Relaxed surfaces of GdNi7O12 (Im-3)

Miller indices refer to the conventional cell with roughly a = 7.2 Å. A slab's termination, or an adsorbate's site, needn't be the most stable one. Unless it was free, the lattice is the bulk crystal's, which may come from another functional.

A (110) slab with N added as an adsorbate (4 Gd, 1 N, 28 Ni and 48 O atoms, net moment 15.6 μB), relaxed in RPBE with the first 42 atoms held:
81
Lattice="6.3111 0 0 -2.1037 11.9003 0 0 0 25.686" pbc="T T F"
O 4.75 4.96 6.566
O 0.178 2.685 6.669
O -0.693 8.331 6.884
O 3.395 2.538 7.07
O 2.574 6.356 7.116
O 0.484 0.249 7.243
Ni 0.98 7.409 7.326
Ni 1.87 1.513 7.382
Ni 5.23 1.486 7.383
Ni -0.015 4.362 7.435
Ni 3.175 4.373 7.379
Ni 4.43 6.824 7.381
Ni -1.203 10.144 7.363
O 3.968 0.176 8.074
Ni 1.755 10.251 8.212
O -0.072 6.069 8.282
O 1.548 4.129 8.422
O 3.55 10.009 8.449
O 1.501 8.469 8.897
O -0.016 10.476 8.896
O 5.703 2.3 9.144
O 4.104 4.627 9.162
O 1.884 1.37 9.276
O 4.023 7.285 9.255
Gd 0 0 10.004
Ni 3.156 0 10.004
Ni 1.052 2.975 10.004
Ni 4.207 2.975 10.004
Ni -1.052 5.95 10.004
Gd 2.104 5.95 10.004
Ni 0 8.925 10.004
Ni 3.156 8.925 10.004
O 0.085 4.523 10.709
O 2.188 10.473 10.709
O 4.292 1.324 10.888
O 2.679 3.605 10.888
O 0.085 7.274 10.888
O -1.528 9.556 10.888
O 0.575 1.938 11.593
O 4.123 5.846 11.593
O 2.679 7.888 11.593
O -0.085 11.797 11.593
Ni 2.101 1.5 12.524
O 1.523 5.541 12.474
Ni 4.226 7.448 12.501
O 3.626 11.493 12.47
Ni 5.263 1.484 12.59
Ni -0.019 4.437 12.613
Ni 3.139 4.476 12.612
Ni 1.067 7.428 12.593
Ni -1.055 10.431 12.593
Ni 2.081 10.399 12.611
O 4.759 3.364 12.698
O 0.556 9.322 12.687
O 3.622 1.012 13.459
O 2.09 3.064 13.525
O -0.572 6.98 13.472
O 4.278 9.034 13.468
O -0.199 1.603 14.44
O 3.59 5.259 14.422
O -0.633 11.175 14.448
O -0.212 4.313 14.533
O 1.922 7.588 14.451
O 1.892 10.253 14.543
Gd -0.173 8.803 15.037
Ni 3.105 0.017 15.086
Gd 4.051 2.884 15.08
Ni 5.217 5.972 15.101
Ni 3.167 8.861 15.105
Ni 1.028 2.91 15.194
Ni 1.939 5.842 15.264
Ni 4.019 11.758 15.273
O 2.294 1.567 15.808
O 4.364 7.542 15.819
O 4.592 0.486 16.032
O 2.088 4.208 15.994
O 0.403 6.481 16.023
O 4.138 10.094 16.036
O 0.424 2.646 17.22
O 4.805 3.65 17.344
N -0.522 3.116 17.887

A (110) slab (4 Gd, 28 Ni and 48 O atoms, net moment 14.6 μB), relaxed in RPBE with the first 34 atoms held:
80
Lattice="6.3111 0 0 -2.1037 11.9003 0 0 0 25.686" pbc="T T F"
O 3.632 1.037 10.867
O 2.188 3.079 10.867
O -0.575 6.987 10.867
O 4.292 9.029 10.867
O 4.783 3.382 11.751
O 0.575 9.332 11.751
Ni 2.104 1.488 11.855
Ni 5.259 1.488 11.855
Ni 0 4.463 11.855
Ni 3.156 4.463 11.855
Ni 1.052 7.438 11.855
Ni 4.207 7.438 11.855
Ni -1.052 10.413 11.855
Ni 2.104 10.413 11.855
O 1.528 5.543 11.959
O 3.632 11.494 11.959
O 0.575 1.938 12.843
O 4.123 5.846 12.843
O 2.679 7.888 12.843
O -0.085 11.797 12.843
O 4.292 1.324 13.547
O 2.679 3.605 13.547
O 0.085 7.274 13.547
O -1.528 9.556 13.547
O 0.085 4.523 13.727
O 2.188 10.473 13.727
Gd 0 0 14.432
Ni 3.156 0 14.432
Ni 1.052 2.975 14.432
Ni 4.207 2.975 14.432
Ni -1.052 5.95 14.432
Gd 2.104 5.95 14.432
Ni 0 8.925 14.432
Ni 3.156 8.925 14.432
O 5.388 3.309 7.228
O 0.239 2.811 7.419
O 4.618 0.491 8.383
O 2.14 4.21 8.401
O 0.43 6.469 8.373
O 4.146 10.111 8.365
O 2.298 1.585 8.566
O 4.373 7.541 8.552
Ni 1.061 2.937 9.245
Ni 1.968 5.844 9.161
Ni 4.045 11.772 9.152
Ni 3.119 0.011 9.299
Gd 4.072 2.878 9.34
Ni 5.236 5.967 9.287
Ni 3.165 8.869 9.28
Gd -0.161 8.813 9.366
O -0.155 4.341 9.922
O 1.897 10.255 9.881
O -0.155 1.609 10.015
O 3.615 5.277 10.006
O 1.932 7.593 9.967
O -0.617 11.184 9.969
O 1.883 1.37 15.16
O 4.023 7.285 15.18
O 5.703 2.299 15.293
O 4.104 4.627 15.273
O 1.502 8.47 15.538
O -0.017 10.477 15.538
O 1.549 4.131 16.014
O 3.55 10.012 15.987
O -0.071 6.07 16.154
Ni 1.753 10.252 16.223
O 3.966 0.177 16.368
Ni -0.013 4.363 17.001
Ni 1.87 1.514 17.055
Ni 5.23 1.486 17.054
Ni 3.176 4.374 17.057
Ni 4.431 6.823 17.054
Ni 0.981 7.41 17.109
Ni -1.203 10.144 17.072
O 0.484 0.25 17.194
O 2.576 6.358 17.322
O 3.395 2.539 17.366
O -0.693 8.331 17.551
O 0.181 2.685 17.766
O 4.752 4.959 17.869

A (110) slab with C added as an adsorbate (1 C, 4 Gd, 28 Ni and 48 O atoms, net moment 16.5 μB), relaxed in RPBE with the first 54 atoms held:
81
Lattice="6.3111 0 0 -2.1037 11.9003 0 0 0 25.686" pbc="T T F"
O 4.752 4.959 6.566
O 0.181 2.685 6.669
O -0.693 8.331 6.885
O 3.395 2.539 7.07
O 2.576 6.358 7.114
O 0.484 0.25 7.242
Ni 0.981 7.41 7.327
Ni 1.87 1.514 7.381
Ni 5.23 1.486 7.382
Ni -0.013 4.363 7.435
Ni 3.176 4.374 7.379
Ni 4.431 6.823 7.382
Ni -1.203 10.144 7.364
O 3.966 0.177 8.068
Ni 1.753 10.252 8.213
O -0.071 6.07 8.282
O 1.549 4.131 8.422
O 3.55 10.012 8.449
O 1.502 8.47 8.898
O -0.017 10.477 8.898
O 5.703 2.299 9.143
O 4.104 4.627 9.163
O 1.883 1.37 9.276
O 4.023 7.285 9.256
Gd 0 0 10.004
Ni 3.156 0 10.004
Ni 1.052 2.975 10.004
Ni 4.207 2.975 10.004
Ni -1.052 5.95 10.004
Gd 2.104 5.95 10.004
Ni 0 8.925 10.004
Ni 3.156 8.925 10.004
O 0.085 4.523 10.709
O 2.188 10.473 10.709
O 4.292 1.324 10.888
O 2.679 3.605 10.888
O 0.085 7.274 10.888
O -1.528 9.556 10.888
O 0.575 1.938 11.593
O 4.123 5.846 11.593
O 2.679 7.888 11.593
O -0.085 11.797 11.593
O 1.528 5.543 12.477
O 3.632 11.494 12.477
Ni 2.104 1.488 12.581
Ni 5.259 1.488 12.581
Ni 0 4.463 12.581
Ni 3.156 4.463 12.581
Ni 1.052 7.438 12.581
Ni 4.207 7.438 12.581
Ni -1.052 10.413 12.581
Ni 2.104 10.413 12.581
O 4.783 3.382 12.685
O 0.575 9.332 12.685
O 3.639 1.016 13.493
O 2.213 3.065 13.518
O -0.568 6.992 13.498
O 4.282 9.037 13.495
O -0.182 1.633 14.433
O -0.167 4.33 14.509
O 3.596 5.236 14.455
O 1.926 7.588 14.465
O 1.897 10.263 14.547
O -0.621 11.184 14.457
Gd -0.161 8.813 15.039
Ni 3.114 0.019 15.119
Ni 1.086 2.928 15.083
Gd 4.069 2.858 15.088
Ni 5.226 5.975 15.11
Ni 3.165 8.875 15.126
Ni 1.948 5.83 15.275
Ni 4.04 11.781 15.274
O 2.263 1.598 15.833
O 4.372 7.546 15.843
O 4.608 0.525 16.045
O 4.141 10.115 16.049
O 2.041 4.161 16.053
O 0.404 6.469 16.053
O 5.17 3.594 17.636
C -0.461 4.01 18.504
O 0.197 4.411 19.381

A (110) slab with CO added as an adsorbate (1 C, 4 Gd, 28 Ni and 49 O atoms, net moment 16.6 μB), relaxed in RPBE with the first 42 atoms held:
82
Lattice="6.3111 0 0 -2.1037 11.9003 0 0 0 25.686" pbc="T T F"
O 4.75 4.96 6.566
O 0.178 2.685 6.669
O -0.693 8.331 6.884
O 3.395 2.538 7.07
O 2.574 6.356 7.116
O 0.484 0.249 7.243
Ni 0.98 7.409 7.326
Ni 1.87 1.513 7.382
Ni 5.23 1.486 7.383
Ni -0.015 4.362 7.435
Ni 3.175 4.373 7.379
Ni 4.43 6.824 7.381
Ni -1.203 10.144 7.363
O 3.968 0.176 8.074
Ni 1.755 10.251 8.212
O -0.072 6.069 8.282
O 1.548 4.129 8.422
O 3.55 10.009 8.449
O 1.501 8.469 8.897
O -0.016 10.476 8.896
O 5.703 2.3 9.144
O 4.104 4.627 9.162
O 1.884 1.37 9.276
O 4.023 7.285 9.255
Gd 0 0 10.004
Ni 3.156 0 10.004
Ni 1.052 2.975 10.004
Ni 4.207 2.975 10.004
Ni -1.052 5.95 10.004
Gd 2.104 5.95 10.004
Ni 0 8.925 10.004
Ni 3.156 8.925 10.004
O 0.085 4.523 10.709
O 2.188 10.473 10.709
O 4.292 1.324 10.888
O 2.679 3.605 10.888
O 0.085 7.274 10.888
O -1.528 9.556 10.888
O 0.575 1.938 11.593
O 4.123 5.846 11.593
O 2.679 7.888 11.593
O -0.085 11.797 11.593
O 1.565 5.552 12.411
Ni 2.13 1.477 12.517
Ni 4.213 7.441 12.501
O 3.628 11.488 12.46
Ni 5.272 1.492 12.589
Ni 0.042 4.486 12.603
Ni 3.171 4.458 12.65
Ni 1.042 7.425 12.579
Ni -1.069 10.425 12.596
Ni 2.058 10.412 12.618
O 0.531 9.326 12.673
O 4.816 3.39 12.84
O 3.635 0.896 13.423
O -0.613 6.957 13.482
O 4.251 9.025 13.472
O 2.204 3.004 13.575
O -0.176 1.596 14.416
O 1.863 7.578 14.384
O 0.129 4.516 14.478
O 3.52 5.163 14.526
O -0.652 11.166 14.463
O 1.824 10.211 14.566
Ni 1.058 2.877 15.117
Ni 5.144 5.961 15.13
Gd -0.235 8.779 15.052
Ni 3.109 8.853 15.099
Ni 0.98 11.888 15.112
Gd 4.141 2.749 15.164
Ni 1.86 5.94 15.257
Ni 4.03 11.746 15.284
O 2.273 1.564 15.827
O 4.246 7.502 15.832
O 4.594 0.474 16.024
O 4.099 10.076 16.024
O 0.326 6.595 16.058
O 1.981 4.247 16.421
O 0.139 3.077 16.998
O 5.16 3.696 17.032
C 1.164 4.106 17.449
O 1.14 4.567 18.542

A (110) slab with CO added as an adsorbate (1 C, 4 Gd, 28 Ni and 49 O atoms, net moment 16.4 μB), relaxed in RPBE with the first 42 atoms held:
82
Lattice="6.3111 0 0 -2.1037 11.9003 0 0 0 25.686" pbc="T T F"
O 4.75 4.96 6.566
O 0.178 2.685 6.669
O -0.693 8.331 6.884
O 3.395 2.538 7.07
O 2.574 6.356 7.116
O 0.484 0.249 7.243
Ni 0.98 7.409 7.326
Ni 1.87 1.513 7.382
Ni 5.23 1.486 7.383
Ni -0.015 4.362 7.435
Ni 3.175 4.373 7.379
Ni 4.43 6.824 7.381
Ni -1.203 10.144 7.363
O 3.968 0.176 8.074
Ni 1.755 10.251 8.212
O -0.072 6.069 8.282
O 1.548 4.129 8.422
O 3.55 10.009 8.449
O 1.501 8.469 8.897
O -0.016 10.476 8.896
O 5.703 2.3 9.144
O 4.104 4.627 9.162
O 1.884 1.37 9.276
O 4.023 7.285 9.255
Gd 0 0 10.004
Ni 3.156 0 10.004
Ni 1.052 2.975 10.004
Ni 4.207 2.975 10.004
Ni -1.052 5.95 10.004
Gd 2.104 5.95 10.004
Ni 0 8.925 10.004
Ni 3.156 8.925 10.004
O 0.085 4.523 10.709
O 2.188 10.473 10.709
O 4.292 1.324 10.888
O 2.679 3.605 10.888
O 0.085 7.274 10.888
O -1.528 9.556 10.888
O 0.575 1.938 11.593
O 4.123 5.846 11.593
O 2.679 7.888 11.593
O -0.085 11.797 11.593
O 3.679 11.506 12.401
Ni 2.101 1.497 12.511
O 1.495 5.545 12.48
Ni 4.228 7.442 12.498
Ni 5.239 1.471 12.587
Ni -0.064 4.455 12.591
Ni 3.108 4.478 12.595
Ni 1.068 7.444 12.618
Ni -1.018 10.4 12.608
Ni 2.172 10.431 12.596
O 4.72 3.368 12.673
O 0.631 9.343 12.83
O 3.57 1.033 13.522
O 2.139 3.054 13.521
O -0.582 6.96 13.486
O 4.284 8.999 13.485
O 6.003 1.605 14.41
O -0.641 11.053 14.446
O -0.323 4.284 14.537
O 3.534 5.232 14.47
O 1.888 7.597 14.514
O 2.28 10.505 14.494
Gd 4.05 2.913 14.981
Ni 0.923 2.932 15.085
Ni 5.168 5.948 15.127
Gd -0.229 8.727 15.103
Ni 3.173 8.828 15.134
Ni 0.974 11.843 15.112
Ni 1.903 5.81 15.307
Ni 3.948 11.715 15.343
O 1.878 1.33 15.93
O 4.33 7.499 15.867
O 1.948 4.108 16.02
O 4.464 0.52 16.135
O 0.358 6.433 16.062
O 4.112 10.014 16.163
O 0.887 0.65 16.598
O 4.865 3.396 17.646
C 5.449 3.141 18.637
O -0.292 2.9 19.627

A (110) slab with N added as an adsorbate (4 Gd, 1 N, 28 Ni and 48 O atoms, net moment 19.1 μB), relaxed in RPBE with the first 56 atoms held:
81
Lattice="6.3111 0 0 -2.1037 11.9003 0 0 0 25.686" pbc="T T F"
O 5.388 3.309 5.978
O 0.239 2.811 6.169
O 4.618 0.491 7.133
O 0.43 6.469 7.123
O 4.146 10.111 7.115
O 2.14 4.21 7.151
O 2.298 1.585 7.316
O 4.373 7.541 7.302
Ni 1.968 5.844 7.911
Ni 4.045 11.772 7.902
Ni 3.119 0.011 8.049
Ni 1.061 2.937 7.995
Ni 5.236 5.967 8.037
Ni 3.165 8.869 8.03
Gd 4.072 2.878 8.09
Gd -0.161 8.813 8.116
O 1.897 10.255 8.631
O -0.155 4.341 8.672
O 1.932 7.593 8.717
O -0.617 11.184 8.719
O -0.155 1.609 8.765
O 3.615 5.277 8.756
O 3.632 1.037 9.617
O 2.188 3.079 9.617
O -0.575 6.987 9.617
O 4.292 9.029 9.617
O 4.783 3.382 10.501
O 0.575 9.332 10.501
Ni 2.104 1.488 10.605
Ni 5.259 1.488 10.605
Ni 0 4.463 10.605
Ni 3.156 4.463 10.605
Ni 1.052 7.438 10.605
Ni 4.207 7.438 10.605
Ni -1.052 10.413 10.605
Ni 2.104 10.413 10.605
O 1.528 5.543 10.709
O 3.632 11.494 10.709
O 0.575 1.938 11.593
O 4.123 5.846 11.593
O 2.679 7.888 11.593
O -0.085 11.797 11.593
O 4.292 1.324 12.297
O 2.679 3.605 12.297
O 0.085 7.274 12.297
O -1.528 9.556 12.297
O 0.085 4.523 12.477
O 2.188 10.473 12.477
Gd 0 0 13.182
Ni 3.156 0 13.182
Ni 1.052 2.975 13.182
Ni 4.207 2.975 13.182
Ni -1.052 5.95 13.182
Gd 2.104 5.95 13.182
Ni 0 8.925 13.182
Ni 3.156 8.925 13.182
O 4.035 7.27 13.92
O 1.88 1.332 13.977
O 5.716 2.31 14.031
O 4.119 4.592 14.045
O 1.473 8.404 14.275
O 0.025 10.478 14.331
O 4.312 0.072 14.818
O 1.458 4.1 14.776
O 3.564 9.694 15.002
Ni 1.81 10.165 14.97
O -0.133 6.182 15.054
Ni 4.391 6.469 15.589
Ni -1.325 10.636 15.662
Ni 1.804 1.598 15.846
Ni 5.129 1.578 15.815
Ni 3.083 4.29 15.827
Ni -0.082 4.399 15.799
O 2.615 6.173 15.849
O 0.393 0.456 16.143
O 3.384 2.479 16.117
Ni 1.122 7.369 16.059
O 0.011 2.808 16.598
O 4.66 4.989 16.691
N 0.825 7.841 17.622
O 0.705 7.726 18.779

A (110) slab with N added as an adsorbate (4 Gd, 1 N, 28 Ni and 48 O atoms, net moment 15.6 μB), relaxed in RPBE with the first 54 atoms held:
81
Lattice="6.3111 0 0 -2.1037 11.9003 0 0 0 25.686" pbc="T T F"
O 4.752 4.959 6.566
O 0.181 2.685 6.669
O -0.693 8.331 6.885
O 3.395 2.539 7.07
O 2.576 6.358 7.114
O 0.484 0.25 7.242
Ni 0.981 7.41 7.327
Ni 1.87 1.514 7.381
Ni 5.23 1.486 7.382
Ni -0.013 4.363 7.435
Ni 3.176 4.374 7.379
Ni 4.431 6.823 7.382
Ni -1.203 10.144 7.364
O 3.966 0.177 8.068
Ni 1.753 10.252 8.213
O -0.071 6.07 8.282
O 1.549 4.131 8.422
O 3.55 10.012 8.449
O 1.502 8.47 8.898
O -0.017 10.477 8.898
O 5.703 2.299 9.143
O 4.104 4.627 9.163
O 1.883 1.37 9.276
O 4.023 7.285 9.256
Gd 0 0 10.004
Ni 3.156 0 10.004
Ni 1.052 2.975 10.004
Ni 4.207 2.975 10.004
Ni -1.052 5.95 10.004
Gd 2.104 5.95 10.004
Ni 0 8.925 10.004
Ni 3.156 8.925 10.004
O 0.085 4.523 10.709
O 2.188 10.473 10.709
O 4.292 1.324 10.888
O 2.679 3.605 10.888
O 0.085 7.274 10.888
O -1.528 9.556 10.888
O 0.575 1.938 11.593
O 4.123 5.846 11.593
O 2.679 7.888 11.593
O -0.085 11.797 11.593
O 1.528 5.543 12.477
O 3.632 11.494 12.477
Ni 2.104 1.488 12.581
Ni 5.259 1.488 12.581
Ni 0 4.463 12.581
Ni 3.156 4.463 12.581
Ni 1.052 7.438 12.581
Ni 4.207 7.438 12.581
Ni -1.052 10.413 12.581
Ni 2.104 10.413 12.581
O 4.783 3.382 12.685
O 0.575 9.332 12.685
O 3.64 1.012 13.474
O 2.126 3.065 13.541
O -0.563 6.99 13.497
O 4.291 9.038 13.494
O -0.172 1.61 14.43
O 3.61 5.275 14.405
O 1.938 7.598 14.45
O -0.611 11.183 14.446
O -0.185 4.326 14.519
O 1.913 10.262 14.536
Gd -0.153 8.815 15.047
Ni 3.131 0.02 15.095
Gd 4.077 2.899 15.075
Ni 5.238 5.972 15.113
Ni 3.179 8.873 15.12
Ni 1.051 2.921 15.193
Ni 1.961 5.85 15.254
Ni 4.047 11.768 15.27
O 2.323 1.579 15.814
O 4.384 7.55 15.834
O 4.621 0.495 16.033
O 2.114 4.218 15.99
O 0.427 6.483 16.029
O 4.159 10.105 16.043
O 0.443 2.654 17.217
O 4.835 3.677 17.339
N -0.5 3.131 17.885

A (110) slab with C added as an adsorbate (1 C, 4 Gd, 28 Ni and 48 O atoms, net moment 22 μB), relaxed in RPBE with the first 42 atoms held:
81
Lattice="6.3111 0 0 -2.1037 11.9003 0 0 0 25.686" pbc="T T F"
O 5.378 3.29 6
O 0.242 2.815 6.182
O 4.153 10.109 7.144
O 4.615 0.494 7.159
O 2.143 4.21 7.172
O 0.434 6.477 7.155
O 2.302 1.586 7.345
O 4.385 7.549 7.35
Ni 1.975 5.846 7.931
Ni 4.045 11.774 7.918
Ni 1.058 2.937 8.005
Ni 3.123 0.017 8.081
Gd 4.068 2.88 8.109
Ni 5.247 5.975 8.074
Gd -0.156 8.819 8.141
Ni 3.175 8.874 8.065
O 1.901 10.258 8.645
O -0.162 4.342 8.679
O 1.936 7.596 8.737
O -0.615 11.187 8.737
O -0.165 1.612 8.77
O 3.618 5.276 8.776
O 2.15 3.065 9.642
O 3.639 1.014 9.704
O -0.563 6.997 9.689
O 4.287 9.039 9.693
O 4.783 3.382 10.501
O 0.575 9.332 10.501
Ni 2.104 1.488 10.605
Ni 5.259 1.488 10.605
Ni 0 4.463 10.605
Ni 3.156 4.463 10.605
Ni 1.052 7.438 10.605
Ni 4.207 7.438 10.605
Ni -1.052 10.413 10.605
Ni 2.104 10.413 10.605
O 1.528 5.543 10.709
O 3.632 11.494 10.709
O 0.575 1.938 11.593
O 4.123 5.846 11.593
O 2.679 7.888 11.593
O -0.085 11.797 11.593
O 4.269 1.348 12.284
O 2.667 3.627 12.351
O 0.13 4.576 12.492
O 0.228 7.315 12.481
O -1.501 9.616 12.457
O 2.264 10.517 12.483
Gd -0.013 0.076 13.029
Ni 4.227 3.012 13.132
Gd 2.176 5.885 13.085
Ni 3.168 0.026 13.168
Ni -1.026 5.981 13.17
Ni 3.165 8.903 13.169
Ni 1.039 2.989 13.261
Ni 0.081 9.027 13.269
O 1.891 1.342 14.042
O 5.73 2.291 13.991
O 4.001 7.316 13.96
O 4.189 4.606 14.051
O 0.006 10.658 14.142
O 1.641 8.653 14.282
O 4.441 0.101 14.786
O 1.384 4.176 14.843
O -0.19 6.317 15.19
Ni 4.905 1.83 15.637
Ni 4.299 6.529 15.643
Ni 1.333 10.577 15.573
Ni -0.182 4.495 15.849
Ni 2.008 1.206 15.905
Ni 2.95 4.335 15.904
Ni 1.178 7.561 15.873
O 2.529 6.266 16.018
O 3.254 2.489 16.236
O -0.327 2.884 16.549
O 4.553 5.066 16.733
O 0.777 9.242 16.718
O 1.076 0.282 17.031
Ni -0.349 10.557 17.302
C -1.283 10.009 18.703
O 4.44 9.657 19.627

A (110) slab with C added as an adsorbate (1 C, 4 Gd, 28 Ni and 48 O atoms, net moment 16.5 μB), relaxed in RPBE with the first 42 atoms held:
81
Lattice="6.3111 0 0 -2.1037 11.9003 0 0 0 25.686" pbc="T T F"
O 4.75 4.96 6.566
O 0.178 2.685 6.669
O -0.693 8.331 6.884
O 3.395 2.538 7.07
O 2.574 6.356 7.116
O 0.484 0.249 7.243
Ni 0.98 7.409 7.326
Ni 1.87 1.513 7.382
Ni 5.23 1.486 7.383
Ni -0.015 4.362 7.435
Ni 3.175 4.373 7.379
Ni 4.43 6.824 7.381
Ni -1.203 10.144 7.363
O 3.968 0.176 8.074
Ni 1.755 10.251 8.212
O -0.072 6.069 8.282
O 1.548 4.129 8.422
O 3.55 10.009 8.449
O 1.501 8.469 8.897
O -0.016 10.476 8.896
O 5.703 2.3 9.144
O 4.104 4.627 9.162
O 1.884 1.37 9.276
O 4.023 7.285 9.255
Gd 0 0 10.004
Ni 3.156 0 10.004
Ni 1.052 2.975 10.004
Ni 4.207 2.975 10.004
Ni -1.052 5.95 10.004
Gd 2.104 5.95 10.004
Ni 0 8.925 10.004
Ni 3.156 8.925 10.004
O 0.085 4.523 10.709
O 2.188 10.473 10.709
O 4.292 1.324 10.888
O 2.679 3.605 10.888
O 0.085 7.274 10.888
O -1.528 9.556 10.888
O 0.575 1.938 11.593
O 4.123 5.846 11.593
O 2.679 7.888 11.593
O -0.085 11.797 11.593
Ni 2.133 1.496 12.493
O 1.521 5.534 12.478
Ni 4.224 7.451 12.501
O 3.626 11.491 12.471
Ni 5.269 1.479 12.593
Ni -0.032 4.447 12.601
Ni 3.146 4.476 12.603
Ni 1.067 7.425 12.597
Ni -1.059 10.431 12.596
Ni 2.075 10.4 12.617
O 4.762 3.365 12.704
O 0.551 9.321 12.686
O 3.632 0.991 13.462
O 2.208 3.052 13.497
O -0.578 6.982 13.474
O 4.266 9.034 13.471
O -0.197 1.623 14.435
O -0.185 4.319 14.514
O 3.579 5.223 14.46
O 1.908 7.576 14.465
O -0.639 11.174 14.46
O 1.87 10.245 14.558
Gd -0.182 8.801 15.03
Ni 3.094 0.015 15.107
Gd 4.054 2.845 15.084
Ni 1.077 2.913 15.067
Ni 5.207 5.971 15.095
Ni 3.151 8.86 15.113
Ni 1.929 5.817 15.276
Ni 4.022 11.77 15.276
O 2.248 1.587 15.819
O 4.353 7.535 15.829
O 4.589 0.516 16.037
O 2.022 4.147 16.046
O 0.383 6.46 16.046
O 4.123 10.101 16.04
O 5.126 3.573 17.615
C -0.519 4.009 18.485
O 0.124 4.429 19.364

A (110) slab with CH3 added as an adsorbate (1 C, 4 Gd, 3 H, 28 Ni and 48 O atoms, net moment 17.3 μB), relaxed in RPBE with the first 42 atoms held:
84
Lattice="6.3111 0 0 -2.1037 11.9003 0 0 0 25.686" pbc="T T F"
O 4.75 4.96 6.566
O 0.178 2.685 6.669
O -0.693 8.331 6.884
O 3.395 2.538 7.07
O 2.574 6.356 7.116
O 0.484 0.249 7.243
Ni 0.98 7.409 7.326
Ni 1.87 1.513 7.382
Ni 5.23 1.486 7.383
Ni -0.015 4.362 7.435
Ni 3.175 4.373 7.379
Ni 4.43 6.824 7.381
Ni -1.203 10.144 7.363
O 3.968 0.176 8.074
Ni 1.755 10.251 8.212
O -0.072 6.069 8.282
O 1.548 4.129 8.422
O 3.55 10.009 8.449
O 1.501 8.469 8.897
O -0.016 10.476 8.896
O 5.703 2.3 9.144
O 4.104 4.627 9.162
O 1.884 1.37 9.276
O 4.023 7.285 9.255
Gd 0 0 10.004
Ni 3.156 0 10.004
Ni 1.052 2.975 10.004
Ni 4.207 2.975 10.004
Ni -1.052 5.95 10.004
Gd 2.104 5.95 10.004
Ni 0 8.925 10.004
Ni 3.156 8.925 10.004
O 0.085 4.523 10.709
O 2.188 10.473 10.709
O 4.292 1.324 10.888
O 2.679 3.605 10.888
O 0.085 7.274 10.888
O -1.528 9.556 10.888
O 0.575 1.938 11.593
O 4.123 5.846 11.593
O 2.679 7.888 11.593
O -0.085 11.797 11.593
O 1.576 5.558 12.386
Ni 2.115 1.494 12.52
Ni 4.205 7.441 12.524
O 3.616 11.507 12.465
Ni 5.254 1.506 12.622
Ni 0.054 4.482 12.57
Ni 3.177 4.45 12.601
Ni 1.065 7.434 12.6
Ni -1.069 10.426 12.581
Ni 2.071 10.426 12.631
O 0.546 9.331 12.729
O 4.816 3.396 12.829
O 3.61 0.984 13.496
O 2.13 3.044 13.513
O -0.613 6.987 13.529
O 4.245 9.034 13.47
O 0.152 4.573 14.401
O 3.58 5.199 14.381
O 1.908 7.577 14.417
O -0.673 11.166 14.418
O -0.265 1.608 14.451
O 1.915 10.315 14.568
Ni 2.99 0.016 15.124
Ni 5.242 5.888 15.14
Gd -0.204 8.757 15.058
Ni 3.16 8.834 15.104
Gd 3.938 2.904 15.19
Ni 0.947 2.96 15.156
Ni 1.917 5.811 15.214
Ni 4.065 11.741 15.252
O 4.312 7.49 15.842
O 2.149 1.546 15.867
O 0.423 6.541 16.048
O 2.036 4.17 16.062
O 4.165 10.066 16.057
O 4.567 0.479 16.215
O -0.525 3.287 16.662
O 5.055 4.453 16.693
C 4.442 0.135 17.614
H 2.412 10.949 17.765
H 3.48 0.515 17.987
H 5.256 0.629 18.166

A (110) slab (4 Gd, 28 Ni and 48 O atoms, net moment 14.6 μB), relaxed in RPBE with the first 42 atoms held:
80
Lattice="6.3111 0 0 -2.1037 11.9003 0 0 0 25.686" pbc="T T F"
O 4.75 4.96 6.566
O 0.178 2.685 6.669
O -0.693 8.331 6.884
O 3.395 2.538 7.07
O 2.574 6.356 7.116
O 0.484 0.249 7.243
Ni 0.98 7.409 7.326
Ni 1.87 1.513 7.382
Ni 5.23 1.486 7.383
Ni -0.015 4.362 7.435
Ni 3.175 4.373 7.379
Ni 4.43 6.824 7.381
Ni -1.203 10.144 7.363
O 3.968 0.176 8.074
Ni 1.755 10.251 8.212
O -0.072 6.069 8.282
O 1.548 4.129 8.422
O 3.55 10.009 8.449
O 1.501 8.469 8.897
O -0.016 10.476 8.896
O 5.703 2.3 9.144
O 4.104 4.627 9.162
O 1.884 1.37 9.276
O 4.023 7.285 9.255
Gd 0 0 10.004
Ni 3.156 0 10.004
Ni 1.052 2.975 10.004
Ni 4.207 2.975 10.004
Ni -1.052 5.95 10.004
Gd 2.104 5.95 10.004
Ni 0 8.925 10.004
Ni 3.156 8.925 10.004
O 0.085 4.523 10.709
O 2.188 10.473 10.709
O 4.292 1.324 10.888
O 2.679 3.605 10.888
O 0.085 7.274 10.888
O -1.528 9.556 10.888
O 0.575 1.938 11.593
O 4.123 5.846 11.593
O 2.679 7.888 11.593
O -0.085 11.797 11.593
O 1.555 5.542 12.43
Ni 2.13 1.498 12.494
Ni 4.204 7.438 12.524
O 3.621 11.499 12.476
Ni 5.267 1.497 12.6
Ni 0.019 4.474 12.595
Ni 3.175 4.458 12.595
Ni 1.062 7.417 12.606
Ni -1.066 10.431 12.596
Ni 2.066 10.406 12.618
O 0.539 9.321 12.683
O 4.8 3.385 12.786
O 3.626 0.976 13.454
O 2.191 3.061 13.479
O -0.627 6.962 13.542
O 4.255 9.037 13.468
O 3.561 5.191 14.427
O 1.917 7.563 14.416
O -0.21 1.644 14.468
O 0.013 4.477 14.477
O -0.653 11.182 14.457
O 1.85 10.236 14.558
Gd -0.184 8.795 15.04
Ni 3.076 0.006 15.107
Gd 4.005 2.822 15.126
Ni 1.044 2.908 15.1
Ni 3.141 8.861 15.098
Ni 1.89 5.805 15.235
Ni 5.184 5.963 15.175
Ni 4.01 11.775 15.283
O 2.224 1.574 15.824
O 4.312 7.56 15.846
O 4.569 0.504 16.034
O 0.419 6.575 16.047
O 4.107 10.106 16.029
O 1.998 4.141 16.05
O 4.828 5.206 16.987
O 4.943 3.941 17.155
